Relaxed structures from a DFT study of these cases:
- a 2-atom Al cluster on θ-TaN(0001), with a full layer of NH in the places of the next N
- a single Al adatom on θ-TaN(0001), with a full layer of NH in the places of the next N
- a 3-atom Al cluster on θ-TaN(0001), with a full layer of NH in the places of the next N
- a 4-atom Al cluster on θ-TaN(0001), with a full layer of NH in the places of the next N
- a 5-atom Al cluster on θ-TaN(0001), with a full layer of NH in the places of the next N
- a 6-atom Al cluster on θ-TaN(0001), with a full layer of NH in the places of the next N

They can include metastable forms and reference structures, such as a clean host or a free molecule. Learned potentials proposed many of the starting structures, and made any amorphous part.

A slab (Al5H12N48Ta48, net moment 0.5 μB), relaxed in PBEsol with the first 36 atoms held:
113
Lattice="10.1499 0 0 -5.0749 8.79 0 0 0 29.4" pbc="T T F"
Ta 0 0 2
Ta 5.075 0 2
Ta 2.537 1.465 2
Ta 7.612 1.465 2
Ta 0 2.93 2
Ta 5.075 2.93 2
Ta -2.538 4.395 2
Ta 2.537 4.395 2
Ta 0 5.86 2
Ta 5.075 5.86 2
Ta -2.538 7.325 2
Ta 2.537 7.325 2
N 3.383 0 3.44
N 8.458 0 3.44
N 0.846 1.465 3.44
N 5.921 1.465 3.44
N -1.692 2.93 3.44
N 3.383 2.93 3.44
N 0.846 4.395 3.44
N 5.921 4.395 3.44
N -1.692 5.86 3.44
N 3.383 5.86 3.44
N -4.229 7.325 3.44
N 0.846 7.325 3.44
Ta 0 0 4.88
Ta 5.075 0 4.88
Ta 2.537 1.465 4.88
Ta 7.612 1.465 4.88
Ta 0 2.93 4.88
Ta 5.075 2.93 4.88
Ta -2.538 4.395 4.88
Ta 2.537 4.395 4.88
Ta 0 5.86 4.88
Ta 5.075 5.86 4.88
Ta -2.538 7.325 4.88
Ta 2.537 7.325 4.88
N 3.381 0 6.318
N 0.847 1.467 6.317
N 5.92 1.464 6.314
N -1.691 2.931 6.317
N 3.382 2.929 6.316
N 0.845 4.395 6.316
N 5.922 4.395 6.317
N -1.694 5.86 6.318
N 3.385 5.859 6.317
N -4.228 7.324 6.317
N 0.845 7.325 6.315
N 3.385 8.789 6.314
Ta 7.614 1.464 7.747
Ta 0.004 0 7.753
Ta 2.536 1.468 7.758
Ta 0 2.933 7.756
Ta 5.075 2.929 7.753
Ta -2.538 4.395 7.759
Ta 2.537 4.394 7.754
Ta -0.003 5.861 7.753
Ta 5.078 5.858 7.76
Ta -2.539 7.327 7.758
Ta 2.537 7.323 7.752
Ta -0.003 8.788 7.752
N 3.378 0.005 9.191
N 0.845 1.472 9.187
N 5.917 1.455 9.172
N -1.687 2.931 9.179
N 3.384 2.926 9.18
N 0.843 4.409 9.181
N 5.926 4.387 9.182
N -1.695 5.867 9.189
N 3.384 5.859 9.179
N -4.226 7.326 9.184
N 0.836 7.325 9.174
N 3.395 8.782 9.172
Ta 5.086 0.001 10.619
Ta 7.611 1.446 10.591
Ta 2.524 1.482 10.637
Ta -0.019 2.937 10.628
Ta 5.088 2.924 10.601
Ta 2.537 4.402 10.612
Ta 7.616 4.359 10.641
Ta -0.009 5.86 10.602
Ta 5.048 5.857 10.629
Ta -2.532 7.349 10.622
Ta 2.54 7.333 10.607
Ta -5.072 8.785 10.603
N 8.473 0.001 11.875
N 5.95 1.459 11.936
N 3.366 5.863 11.881
N 0.857 1.542 12.012
N -1.665 2.941 12.011
N 3.469 2.905 11.994
N 0.905 4.355 12.004
N 5.926 4.418 11.968
N -1.711 5.878 11.954
N 0.77 7.323 12.026
N 5.946 7.263 12.002
N 3.423 0.095 12.072
H 8.28 2 12.469
H 3.301 3.754 12.58
H 1.614 7.07 12.59
H 0.475 0.82 12.657
H 0.747 5.118 12.691
H -2.128 8.182 12.691
H 5.638 3.855 12.788
H -1.105 6.017 12.782
H 5.545 7.706 12.842
H 6.194 1.867 12.861
H 3.45 5.895 12.901
H 3.324 8.745 12.898
Al -3.33 5.773 13.055
Al 0.163 8.731 13.334
Al 0.787 2.967 13.41
Al 3.163 1.655 13.459
Al -1.809 3.595 13.91

A slab (Al5H12N48Ta48), relaxed in PBEsol with the first 36 atoms held:
113
Lattice="10.1499 0 0 -5.0749 8.79 0 0 0 29.4" pbc="T T F"
Ta 0 0 2
Ta 5.075 0 2
Ta 2.537 1.465 2
Ta 7.612 1.465 2
Ta 0 2.93 2
Ta 5.075 2.93 2
Ta -2.538 4.395 2
Ta 2.537 4.395 2
Ta 0 5.86 2
Ta 5.075 5.86 2
Ta -2.538 7.325 2
Ta 2.537 7.325 2
N 3.383 0 3.44
N 8.458 0 3.44
N 0.846 1.465 3.44
N 5.921 1.465 3.44
N -1.692 2.93 3.44
N 3.383 2.93 3.44
N 0.846 4.395 3.44
N 5.921 4.395 3.44
N -1.692 5.86 3.44
N 3.383 5.86 3.44
N -4.229 7.325 3.44
N 0.846 7.325 3.44
Ta 0 0 4.88
Ta 5.075 0 4.88
Ta 2.537 1.465 4.88
Ta 7.612 1.465 4.88
Ta 0 2.93 4.88
Ta 5.075 2.93 4.88
Ta -2.538 4.395 4.88
Ta 2.537 4.395 4.88
Ta 0 5.86 4.88
Ta 5.075 5.86 4.88
Ta -2.538 7.325 4.88
Ta 2.537 7.325 4.88
N 3.384 0.001 6.311
N 8.458 0.002 6.315
N 0.845 1.465 6.314
N 5.922 1.466 6.314
N -1.692 2.929 6.313
N 3.384 2.929 6.313
N 0.845 4.395 6.312
N 5.92 4.394 6.311
N -1.692 5.86 6.311
N 3.382 5.861 6.31
N -4.23 7.327 6.311
N 0.846 7.326 6.313
Ta 5.071 5.861 7.747
Ta 5.076 0.001 7.758
Ta 10.148 0 7.759
Ta 2.539 1.463 7.757
Ta 7.613 1.466 7.763
Ta -0.002 2.928 7.759
Ta 5.076 2.931 7.753
Ta -2.537 4.394 7.754
Ta 2.537 4.394 7.753
Ta 0 5.859 7.758
Ta -2.538 7.324 7.754
Ta 2.536 7.327 7.756
N 8.455 0.009 9.186
N 0.848 1.46 9.184
N 5.924 1.476 9.184
N 3.393 2.925 9.174
N 8.453 2.925 9.181
N 0.851 4.385 9.174
N 5.916 4.402 9.169
N -1.696 5.857 9.173
N 3.377 5.862 9.168
N 0.849 7.334 9.178
N 5.915 7.321 9.17
N -1.688 8.785 9.176
Ta 0.019 0.024 10.64
Ta 7.634 1.436 10.637
Ta 2.539 1.464 10.622
Ta 0 2.931 10.624
Ta 5.066 2.912 10.619
Ta -2.525 4.406 10.609
Ta 2.514 4.38 10.604
Ta -0.006 5.862 10.626
Ta 5.078 5.858 10.579
Ta -2.534 7.331 10.607
Ta 2.519 7.334 10.618
Ta 0.003 8.788 10.621
N 3.387 0.007 11.876
N 0.858 1.485 11.883
N 0.84 4.402 11.876
N -1.711 5.868 11.867
N 0.844 7.322 11.882
N 5.965 1.538 12.03
N 8.367 2.938 12.039
N 3.426 3.012 12.017
N 5.914 4.45 12.025
N 5.859 7.305 11.978
N 3.431 8.689 12.049
N 3.353 5.835 12.073
H 2.439 5.935 12.565
H 5.502 0.892 12.696
H 3.044 2.303 12.673
H -0.989 3.003 12.702
H 6.297 5.153 12.707
H -3.531 7.262 12.685
H 8.107 0.49 12.796
H 0.855 1.434 12.903
H 0.878 4.364 12.898
H -1.62 5.837 12.886
H 0.804 7.342 12.904
H -1.702 8.72 12.895
Al 6.755 2.937 13.066
Al 4.181 4.376 13.111
Al 4.306 7.28 13.074
Al 5.927 4.518 15.094
Al 3.951 6.005 15.394

A slab (Al5H12N48Ta48, net moment 5 μB), relaxed in r2SCAN+rVV10 with the first 36 atoms held:
113
Lattice="10.1499 0 0 -5.0749 8.79 0 0 0 29.4" pbc="T T F"
Ta 0 0 2
Ta 5.075 0 2
Ta 2.537 1.465 2
Ta 7.612 1.465 2
Ta 0 2.93 2
Ta 5.075 2.93 2
Ta -2.538 4.395 2
Ta 2.537 4.395 2
Ta 0 5.86 2
Ta 5.075 5.86 2
Ta -2.538 7.325 2
Ta 2.537 7.325 2
N 3.383 0 3.44
N 8.458 0 3.44
N 0.846 1.465 3.44
N 5.921 1.465 3.44
N -1.692 2.93 3.44
N 3.383 2.93 3.44
N 0.846 4.395 3.44
N 5.921 4.395 3.44
N -1.692 5.86 3.44
N 3.383 5.86 3.44
N -4.229 7.325 3.44
N 0.846 7.325 3.44
Ta 0 0 4.88
Ta 5.075 0 4.88
Ta 2.537 1.465 4.88
Ta 7.612 1.465 4.88
Ta 0 2.93 4.88
Ta 5.075 2.93 4.88
Ta -2.538 4.395 4.88
Ta 2.537 4.395 4.88
Ta 0 5.86 4.88
Ta 5.075 5.86 4.88
Ta -2.538 7.325 4.88
Ta 2.537 7.325 4.88
N 3.384 -0.001 6.328
N 8.456 0 6.329
N 0.845 1.465 6.326
N 5.922 1.464 6.328
N 3.385 2.929 6.326
N 8.456 2.93 6.329
N 0.845 4.394 6.325
N 5.921 4.396 6.329
N -1.693 5.86 6.327
N 3.384 5.861 6.329
N -4.23 7.325 6.328
N 0.847 7.325 6.328
Ta 10.146 0.001 7.766
Ta 2.537 1.463 7.764
Ta 7.611 1.467 7.768
Ta -0.003 2.928 7.761
Ta 5.08 2.93 7.766
Ta -2.539 4.398 7.769
Ta 2.539 4.394 7.759
Ta 0 5.859 7.763
Ta 5.075 5.863 7.769
Ta -2.538 7.324 7.767
Ta 2.537 7.325 7.77
Ta 0.003 8.788 7.771
N 3.383 -0.001 9.2
N 8.455 0.007 9.213
N 0.834 1.464 9.197
N 5.926 1.465 9.207
N 3.395 2.923 9.195
N 8.453 2.935 9.212
N 0.842 4.385 9.193
N 5.92 4.402 9.212
N -1.691 5.855 9.202
N 3.388 5.861 9.203
N -4.234 7.338 9.207
N 0.852 7.316 9.202
Ta 10.139 0.001 10.631
Ta 2.54 1.473 10.632
Ta 7.619 1.489 10.645
Ta 0.01 2.931 10.631
Ta 5.08 2.924 10.629
Ta 2.537 4.373 10.618
Ta 0.012 5.852 10.623
Ta -2.539 7.332 10.638
Ta 7.599 4.414 10.66
Ta 5.053 5.866 10.655
Ta 2.541 7.286 10.662
Ta -0.028 8.787 10.652
N 3.366 0.004 11.909
N 3.401 2.925 11.904
N 8.425 0.021 12
N 0.876 4.378 11.98
N -1.598 5.832 12.041
N 0.851 7.356 12.005
N 5.955 1.384 12.057
N 0.757 1.475 12.082
N -1.641 3.05 12.142
N 5.936 4.479 12.062
N 3.41 5.878 12.063
N -4.16 7.278 12.055
H 3.213 4.95 12.502
H 1.593 1.221 12.63
H -1.74 6.684 12.6
H 8.008 2.344 12.705
H 5.568 3.758 12.692
H -4.294 8.051 12.714
H 9.058 0.175 12.786
H 5.51 1.851 12.845
H 0.529 6.799 12.799
H 3.443 0.038 12.92
H 3.337 2.877 12.916
H 1.113 4.85 12.857
Al 1.739 8.691 13.079
Al 0.153 2.918 13.322
Al 5.878 5.899 13.45
Al -1.919 4.598 13.494
Al 3.32 6.565 13.936

A slab (Al5H12N48Ta48, net moment 0.7 μB), relaxed in RPBE with the first 36 atoms held:
113
Lattice="10.1499 0 0 -5.0749 8.79 0 0 0 29.4" pbc="T T F"
Ta 0 0 2
Ta 5.075 0 2
Ta 2.537 1.465 2
Ta 7.612 1.465 2
Ta 0 2.93 2
Ta 5.075 2.93 2
Ta -2.538 4.395 2
Ta 2.537 4.395 2
Ta 0 5.86 2
Ta 5.075 5.86 2
Ta -2.538 7.325 2
Ta 2.537 7.325 2
N 3.383 0 3.44
N 8.458 0 3.44
N 0.846 1.465 3.44
N 5.921 1.465 3.44
N -1.692 2.93 3.44
N 3.383 2.93 3.44
N 0.846 4.395 3.44
N 5.921 4.395 3.44
N -1.692 5.86 3.44
N 3.383 5.86 3.44
N -4.229 7.325 3.44
N 0.846 7.325 3.44
Ta 0 0 4.88
Ta 5.075 0 4.88
Ta 2.537 1.465 4.88
Ta 7.612 1.465 4.88
Ta 0 2.93 4.88
Ta 5.075 2.93 4.88
Ta -2.538 4.395 4.88
Ta 2.537 4.395 4.88
Ta 0 5.86 4.88
Ta 5.075 5.86 4.88
Ta -2.538 7.325 4.88
Ta 2.537 7.325 4.88
N 8.456 0 6.348
N 0.844 1.465 6.345
N 5.922 1.464 6.347
N 3.384 2.93 6.345
N 8.456 2.93 6.349
N 0.845 4.394 6.345
N 5.922 4.397 6.348
N -1.693 5.859 6.347
N 3.384 5.861 6.348
N 0.847 7.325 6.347
N 5.92 7.325 6.347
N -1.691 8.789 6.347
Ta 10.146 0.001 7.808
Ta 2.537 1.464 7.806
Ta 7.611 1.467 7.813
Ta -0.003 2.929 7.808
Ta 5.08 2.931 7.808
Ta -2.539 4.397 7.815
Ta 2.539 4.394 7.803
Ta 0 5.859 7.808
Ta 5.075 5.863 7.813
Ta -2.538 7.324 7.81
Ta 2.537 7.325 7.816
Ta 0.003 8.787 7.815
N 8.454 0.007 9.275
N 0.834 1.466 9.258
N 5.925 1.466 9.266
N 3.395 2.924 9.255
N 8.453 2.934 9.277
N 0.841 4.385 9.258
N 5.92 4.403 9.274
N -1.692 5.855 9.265
N 3.389 5.862 9.267
N -4.234 7.338 9.267
N 0.852 7.316 9.266
N -1.691 8.789 9.261
Ta 10.139 0.001 10.711
Ta 2.54 1.473 10.713
Ta 7.617 1.487 10.733
Ta 0.011 2.93 10.732
Ta 5.079 2.925 10.709
Ta 2.537 4.376 10.704
Ta 0.01 5.852 10.711
Ta 5.055 5.866 10.746
Ta -2.541 7.333 10.723
Ta -0.026 8.788 10.74
Ta 7.599 4.412 10.752
Ta 2.541 7.287 10.756
N 3.366 0.005 12.012
N 3.401 2.925 12.006
N 8.432 0.019 12.103
N 0.877 4.388 12.081
N 0.847 7.351 12.116
N 5.948 1.394 12.163
N 0.761 1.463 12.188
N 5.939 4.475 12.177
N -1.601 5.832 12.153
N 3.417 5.883 12.185
N -4.16 7.287 12.164
N -1.65 3.035 12.252
H 3.213 4.942 12.608
H 1.61 1.225 12.732
H -1.767 6.689 12.708
H 8.002 2.321 12.82
H 5.563 3.745 12.8
H -4.289 8.073 12.815
H 9.065 0.143 12.901
H 0.528 6.784 12.91
H 3.441 0.04 13.028
H 5.518 1.863 12.965
H 3.333 2.876 13.023
H 1.125 4.811 12.988
Al 1.744 8.691 13.223
Al 0.141 2.89 13.49
Al -1.966 4.595 13.633
Al 5.807 5.913 13.587
Al 3.221 6.495 14.164

A slab (Al5H12N48Ta48, net moment 3.9 μB), relaxed in r2SCAN+rVV10 with the first 36 atoms held:
113
Lattice="10.1499 0 0 -5.0749 8.79 0 0 0 29.4" pbc="T T F"
Ta 0 0 2
Ta 5.075 0 2
Ta 2.537 1.465 2
Ta 7.612 1.465 2
Ta 0 2.93 2
Ta 5.075 2.93 2
Ta -2.538 4.395 2
Ta 2.537 4.395 2
Ta 0 5.86 2
Ta 5.075 5.86 2
Ta -2.538 7.325 2
Ta 2.537 7.325 2
N 3.383 0 3.44
N 8.458 0 3.44
N 0.846 1.465 3.44
N 5.921 1.465 3.44
N -1.692 2.93 3.44
N 3.383 2.93 3.44
N 0.846 4.395 3.44
N 5.921 4.395 3.44
N -1.692 5.86 3.44
N 3.383 5.86 3.44
N -4.229 7.325 3.44
N 0.846 7.325 3.44
Ta 0 0 4.88
Ta 5.075 0 4.88
Ta 2.537 1.465 4.88
Ta 7.612 1.465 4.88
Ta 0 2.93 4.88
Ta 5.075 2.93 4.88
Ta -2.538 4.395 4.88
Ta 2.537 4.395 4.88
Ta 0 5.86 4.88
Ta 5.075 5.86 4.88
Ta -2.538 7.325 4.88
Ta 2.537 7.325 4.88
N 3.384 0.001 6.318
N 8.458 0.001 6.322
N 0.845 1.465 6.321
N 5.922 1.465 6.32
N 3.384 2.929 6.319
N 8.458 2.928 6.319
N 0.845 4.394 6.318
N 5.92 4.394 6.317
N -1.692 5.86 6.318
N 3.382 5.861 6.316
N -4.23 7.326 6.317
N 0.846 7.326 6.319
Ta 5.077 0.002 7.77
Ta 10.149 0 7.771
Ta 2.539 1.463 7.769
Ta 7.613 1.467 7.775
Ta -0.002 2.928 7.771
Ta 5.076 2.931 7.764
Ta -2.537 4.393 7.765
Ta 2.538 4.395 7.764
Ta 0.001 5.859 7.769
Ta 5.072 5.861 7.758
Ta -2.539 7.325 7.766
Ta 2.536 7.327 7.768
N 8.456 0.008 9.205
N 0.847 1.46 9.201
N 5.925 1.476 9.201
N 3.392 2.926 9.191
N 8.452 2.925 9.198
N 0.851 4.386 9.19
N 5.917 4.4 9.185
N -1.696 5.857 9.189
N 3.379 5.862 9.185
N 0.849 7.333 9.194
N 5.914 7.321 9.186
N -1.689 8.786 9.192
Ta 2.538 1.466 10.645
Ta -0.001 2.932 10.648
Ta 5.064 2.909 10.638
Ta -2.524 4.406 10.632
Ta 2.514 4.381 10.627
Ta -0.006 5.863 10.649
Ta 5.082 5.857 10.599
Ta -2.534 7.332 10.629
Ta 2.52 7.334 10.642
Ta 0.002 8.788 10.644
Ta 0.019 0.025 10.664
Ta 7.635 1.434 10.661
N 3.385 0.007 11.901
N 0.857 1.487 11.909
N 0.838 4.401 11.9
N -1.71 5.87 11.891
N 0.842 7.325 11.905
N 5.85 7.306 12.018
N 5.967 1.545 12.071
N 8.358 2.939 12.085
N 3.431 3.022 12.056
N 5.911 4.44 12.069
N 3.364 5.833 12.123
N 3.434 8.679 12.09
H 2.46 5.924 12.603
H 5.511 0.909 12.733
H 3.053 2.319 12.701
H -1.009 3.005 12.743
H 6.294 5.147 12.718
H -3.541 7.281 12.706
H 8.108 0.476 12.823
H 0.853 1.442 12.922
H 0.866 4.364 12.914
H -1.616 5.847 12.9
H 0.802 7.344 12.92
H -1.696 8.726 12.912
Al 6.749 2.938 13.098
Al 4.185 4.378 13.149
Al 4.304 7.279 13.113
Al 5.912 4.475 15.149
Al 3.988 6.009 15.425

A slab (Al5H12N48Ta48), relaxed in RPBE with the first 36 atoms held:
113
Lattice="10.1499 0 0 -5.0749 8.79 0 0 0 29.4" pbc="T T F"
Ta 0 0 2
Ta 5.075 0 2
Ta 2.537 1.465 2
Ta 7.612 1.465 2
Ta 0 2.93 2
Ta 5.075 2.93 2
Ta -2.538 4.395 2
Ta 2.537 4.395 2
Ta 0 5.86 2
Ta 5.075 5.86 2
Ta -2.538 7.325 2
Ta 2.537 7.325 2
N 3.383 0 3.44
N 8.458 0 3.44
N 0.846 1.465 3.44
N 5.921 1.465 3.44
N -1.692 2.93 3.44
N 3.383 2.93 3.44
N 0.846 4.395 3.44
N 5.921 4.395 3.44
N -1.692 5.86 3.44
N 3.383 5.86 3.44
N -4.229 7.325 3.44
N 0.846 7.325 3.44
Ta 0 0 4.88
Ta 5.075 0 4.88
Ta 2.537 1.465 4.88
Ta 7.612 1.465 4.88
Ta 0 2.93 4.88
Ta 5.075 2.93 4.88
Ta -2.538 4.395 4.88
Ta 2.537 4.395 4.88
Ta 0 5.86 4.88
Ta 5.075 5.86 4.88
Ta -2.538 7.325 4.88
Ta 2.537 7.325 4.88
N 3.384 0.001 6.339
N 8.458 0.001 6.343
N 0.845 1.464 6.342
N 5.922 1.466 6.342
N 3.384 2.93 6.341
N 8.458 2.929 6.341
N 0.845 4.394 6.34
N 5.92 4.394 6.34
N -1.692 5.859 6.339
N 3.382 5.861 6.339
N 0.847 7.326 6.341
N 5.919 7.326 6.339
Ta 5.077 0.002 7.812
Ta 10.148 0 7.815
Ta 2.539 1.463 7.811
Ta 7.613 1.467 7.819
Ta -0.001 2.928 7.813
Ta 5.076 2.932 7.81
Ta -2.538 4.394 7.81
Ta 2.538 4.395 7.81
Ta 0.001 5.859 7.812
Ta 5.071 5.861 7.804
Ta -2.539 7.324 7.808
Ta 2.537 7.327 7.813
N 8.455 0.009 9.271
N 0.847 1.458 9.265
N 5.924 1.479 9.267
N 3.394 2.926 9.257
N 8.451 2.925 9.263
N 0.853 4.386 9.255
N 5.915 4.401 9.255
N -1.695 5.856 9.252
N 3.38 5.863 9.252
N 0.85 7.333 9.258
N 5.912 7.32 9.252
N -1.689 8.785 9.254
Ta 2.538 1.464 10.727
Ta 0.001 2.931 10.729
Ta 5.065 2.91 10.736
Ta -2.525 4.405 10.724
Ta 2.517 4.38 10.719
Ta -0.004 5.862 10.732
Ta 5.08 5.858 10.695
Ta -2.534 7.331 10.71
Ta 2.522 7.336 10.734
Ta 0.001 8.788 10.724
Ta 0.016 0.024 10.756
Ta 7.633 1.438 10.751
N 3.386 0.005 12.003
N 0.859 1.488 12.014
N 0.836 4.398 12.005
N -1.705 5.872 11.994
N 0.838 7.325 12.01
N 5.857 7.306 12.134
N 5.965 1.541 12.188
N 8.365 2.939 12.2
N 3.426 3.014 12.177
N 5.916 4.453 12.201
N 3.432 8.683 12.213
N 3.35 5.832 12.258
H 2.436 5.93 12.725
H 5.504 0.895 12.842
H 3.045 2.301 12.817
H -3.526 7.286 12.821
H 8.106 0.493 12.942
H -0.991 3 12.85
H 6.303 5.162 12.852
H 0.858 1.443 13.032
H 0.858 4.362 13.024
H -1.608 5.853 13.008
H 0.787 7.346 13.028
H -1.699 8.723 13.02
Al 6.756 2.933 13.252
Al 4.178 4.368 13.307
Al 4.311 7.283 13.265
Al 5.923 4.5 15.332
Al 3.925 6.017 15.637

A slab (Al6H12N48Ta48), relaxed in PBEsol with the first 36 atoms held:
114
Lattice="10.1499 0 0 -5.0749 8.79 0 0 0 29.4" pbc="T T F"
Ta 0 0 2
Ta 5.075 0 2
Ta 2.537 1.465 2
Ta 7.612 1.465 2
Ta 0 2.93 2
Ta 5.075 2.93 2
Ta -2.538 4.395 2
Ta 2.537 4.395 2
Ta 0 5.86 2
Ta 5.075 5.86 2
Ta -2.538 7.325 2
Ta 2.537 7.325 2
N 3.383 0 3.44
N 8.458 0 3.44
N 0.846 1.465 3.44
N 5.921 1.465 3.44
N -1.692 2.93 3.44
N 3.383 2.93 3.44
N 0.846 4.395 3.44
N 5.921 4.395 3.44
N -1.692 5.86 3.44
N 3.383 5.86 3.44
N -4.229 7.325 3.44
N 0.846 7.325 3.44
Ta 0 0 4.88
Ta 5.075 0 4.88
Ta 2.537 1.465 4.88
Ta 7.612 1.465 4.88
Ta 0 2.93 4.88
Ta 5.075 2.93 4.88
Ta -2.538 4.395 4.88
Ta 2.537 4.395 4.88
Ta 0 5.86 4.88
Ta 5.075 5.86 4.88
Ta -2.538 7.325 4.88
Ta 2.537 7.325 4.88
N 3.383 -0.001 6.312
N 8.458 0.001 6.312
N 0.846 1.465 6.311
N 5.921 1.465 6.312
N 3.383 2.931 6.312
N 8.458 2.929 6.312
N 0.846 4.395 6.312
N 5.92 4.396 6.311
N -1.692 5.86 6.312
N 3.383 5.86 6.312
N -4.229 7.325 6.312
N 0.845 7.325 6.311
Ta 0 0.002 7.756
Ta 2.54 1.465 7.758
Ta 7.612 1.465 7.751
Ta 0 2.928 7.756
Ta 5.077 2.932 7.756
Ta 2.537 4.395 7.758
Ta 7.61 4.394 7.756
Ta -0.002 5.858 7.758
Ta 5.073 5.862 7.758
Ta -2.538 7.325 7.758
Ta 2.535 7.326 7.756
Ta 0.002 8.788 7.756
N 3.395 0.002 9.174
N 8.45 0.013 9.178
N 0.85 1.465 9.171
N 5.936 1.465 9.177
N 3.395 2.928 9.173
N 8.45 2.917 9.178
N 0.838 4.386 9.173
N 5.918 4.399 9.171
N -1.696 5.849 9.173
N 3.379 5.871 9.173
N 0.843 7.321 9.171
N 5.913 7.334 9.174
Ta 2.544 1.465 10.62
Ta 7.612 1.465 10.605
Ta 0.014 2.937 10.611
Ta 5.062 2.939 10.611
Ta -2.539 4.411 10.611
Ta 2.537 4.395 10.627
Ta -0.003 5.855 10.62
Ta 5.072 5.865 10.62
Ta -2.538 7.325 10.627
Ta 2.536 7.309 10.611
Ta -5.061 8.783 10.612
Ta -0.013 8.781 10.611
N 3.384 0.006 11.871
N 3.384 2.924 11.871
N 0.84 4.397 11.871
N -1.687 5.857 11.87
N 3.388 5.863 11.871
N 5.915 7.322 11.871
N 0.765 1.466 12.004
N 5.96 4.325 12.004
N 0.886 7.394 12.003
N 8.452 0.01 12.083
N 5.933 1.464 12.082
N 8.45 2.921 12.082
H 5.044 1.476 12.637
H -1.242 3.683 12.638
H 3.814 8.03 12.644
H 1.558 1.471 12.676
H 5.56 5.01 12.676
H 0.489 6.708 12.676
H 3.416 2.991 12.893
H 0.884 4.338 12.893
H -1.761 5.862 12.893
H 3.314 5.858 12.893
H -4.193 7.382 12.893
H -1.659 8.731 12.893
Al -0.752 1.461 13.169
Al 6.725 3.013 13.166
Al 1.64 8.711 13.167
Al 8.394 0.098 15.209
Al 6.031 1.471 15.209
Al 8.401 2.823 15.21

A slab (Al6H12N48Ta48, net moment 0.9 μB), relaxed in PBEsol with the first 36 atoms held:
114
Lattice="10.1499 0 0 -5.0749 8.79 0 0 0 29.4" pbc="T T F"
Ta 0 0 2
Ta 5.075 0 2
Ta 2.537 1.465 2
Ta 7.612 1.465 2
Ta 0 2.93 2
Ta 5.075 2.93 2
Ta -2.538 4.395 2
Ta 2.537 4.395 2
Ta 0 5.86 2
Ta 5.075 5.86 2
Ta -2.538 7.325 2
Ta 2.537 7.325 2
N 3.383 0 3.44
N 8.458 0 3.44
N 0.846 1.465 3.44
N 5.921 1.465 3.44
N -1.692 2.93 3.44
N 3.383 2.93 3.44
N 0.846 4.395 3.44
N 5.921 4.395 3.44
N -1.692 5.86 3.44
N 3.383 5.86 3.44
N -4.229 7.325 3.44
N 0.846 7.325 3.44
Ta 0 0 4.88
Ta 5.075 0 4.88
Ta 2.537 1.465 4.88
Ta 7.612 1.465 4.88
Ta 0 2.93 4.88
Ta 5.075 2.93 4.88
Ta -2.538 4.395 4.88
Ta 2.537 4.395 4.88
Ta 0 5.86 4.88
Ta 5.075 5.86 4.88
Ta -2.538 7.325 4.88
Ta 2.537 7.325 4.88
N 3.382 0.001 6.313
N 8.459 0.001 6.315
N 0.845 1.465 6.315
N 5.923 1.464 6.312
N 3.382 2.929 6.311
N 8.458 2.929 6.314
N 0.844 4.393 6.311
N 5.921 4.394 6.311
N -1.693 5.859 6.312
N 3.382 5.861 6.311
N -4.23 7.327 6.311
N 0.847 7.325 6.313
Ta 5.074 5.861 7.749
Ta -0.001 0.002 7.761
Ta 5.077 0.002 7.757
Ta 2.537 1.464 7.758
Ta 7.614 1.465 7.761
Ta -0.001 2.929 7.76
Ta 5.076 2.929 7.751
Ta -2.537 4.395 7.755
Ta 2.536 4.394 7.751
Ta 0 5.858 7.755
Ta -2.54 7.326 7.756
Ta 2.537 7.326 7.757
N 3.386 0 9.177
N 8.461 0.004 9.187
N 0.841 1.465 9.186
N 5.931 1.47 9.175
N 3.385 2.93 9.169
N 8.459 2.925 9.184
N 0.845 4.384 9.172
N 5.919 4.397 9.164
N -1.693 5.862 9.173
N 3.38 5.857 9.165
N 0.844 7.325 9.176
N 5.912 7.331 9.173
Ta 0.021 0.028 10.631
Ta 2.551 1.443 10.633
Ta 7.627 1.432 10.631
Ta -0.036 2.933 10.625
Ta 5.049 2.926 10.597
Ta -2.527 4.418 10.626
Ta 2.546 4.42 10.598
Ta 5.092 5.84 10.592
Ta -0.005 5.863 10.608
Ta -2.534 7.326 10.612
Ta 2.512 7.324 10.63
Ta 0.001 8.787 10.614
N 3.36 2.938 11.946
N 5.918 4.367 11.929
N -1.688 5.871 11.867
N 3.408 5.874 11.926
N 0.833 7.32 11.868
N -1.682 8.779 11.871
N 0.877 1.531 12.025
N 5.946 1.52 11.999
N 8.391 2.927 12.015
N 0.867 4.359 11.974
N 5.87 7.319 11.99
N 3.43 8.727 12.023
H 5.541 0.904 12.725
H 0.555 4.998 12.724
H -3.559 7.263 12.73
H 8.152 0.497 12.816
H 0.563 0.931 12.806
H -1.091 2.962 12.804
H 3.962 2.998 12.798
H 5.539 4.88 12.768
H 3.191 5.344 12.807
H -1.694 5.856 12.889
H 0.845 7.315 12.89
H -1.692 8.779 12.893
Al 1.729 2.974 12.99
Al 6.727 2.969 12.994
Al 4.236 7.245 12.998
Al 2.936 4.045 15.034
Al 5.557 4.064 15.046
Al 4.234 6.175 15.387
